Relaxed point defects in Nb2GeO7 (C2)

Each is one defect in a periodic cell, named by the atoms that it adds and removes. Nearby atoms may have rearranged, and its site needn't be the most stable one. Unless it was free, the lattice is the bulk crystal's, which may come from another functional.

One interstitial He atom (Ge6HeNb12O42), relaxed in r2SCAN with the lattice free:
61
Lattice="-9.4605 -0.004 -0.0432 -3.1532 -5.792 -6.9668 3.1483 -5.7919 6.9689" pbc="T T T"
O -3.175 -5.87 -6.869
O -6.022 -5.805 -6.303
Nb -11.05 -5.743 -5.879
O -9.416 -5.832 -4.804
O -4.72 -3.959 -4.769
O -7.427 -7.666 -4.346
O -7.402 -3.749 -4.334
O -2.598 -5.682 -4.244
Ge -3.955 -8.589 -3.507
Ge -8.674 -6.732 -3.527
Ge -3.92 -4.803 -3.486
O -9.984 -7.616 -2.75
O -5.196 -5.701 -2.677
O -9.961 -3.777 -2.735
O -7.866 -9.628 -2.275
O -7.872 -5.866 -2.264
O -3.196 -7.744 -2.202
O -3.175 -3.893 -2.212
O -7.903 -2.004 -2.248
Nb -6.249 -9.618 -1.174
Nb -6.286 -1.886 -1.172
Nb -1.564 -7.673 -1.144
Nb -6.277 -5.762 -1.139
Nb -1.55 -3.82 -1.135
O -1.888 -9.665 -0.725
O -6.567 -7.746 -0.739
O -1.873 -5.798 -0.709
O -6.597 -3.871 -0.737
O -1.852 -1.953 -0.694
O -9.449 -7.809 -0.1
O -9.438 -3.944 -0.069
O -4.719 -1.999 -0.067
O -4.714 -9.732 -0.037
O -4.716 -5.851 0.005
O -7.56 -9.665 0.648
O -7.589 -5.827 0.595
O -7.544 -1.929 0.645
O -2.834 -7.734 0.694
O -2.828 -3.867 0.707
Nb -7.914 -7.707 1.042
Nb -7.894 -3.801 1.043
Nb -3.171 -9.609 1.105
Nb -3.158 -5.749 1.114
Nb -3.19 -1.892 1.091
O -6.32 -7.731 2.195
O -1.514 -5.854 2.188
O -6.313 -3.984 2.183
O -1.598 -1.898 2.221
O 0.44 -7.761 2.612
O 0.497 -3.608 2.615
O -4.189 -5.695 2.686
He -8.1 -5.67 2.794
Ge -5.541 -8.648 3.437
Ge -0.779 -6.794 3.443
Ge -5.476 -4.783 3.466
O -2.091 -7.647 4.235
O -2.032 -3.782 4.244
O -6.668 -5.692 4.391
O 0.05 -5.924 4.702
Nb 1.602 -5.756 5.87
O -3.466 -5.795 6.198
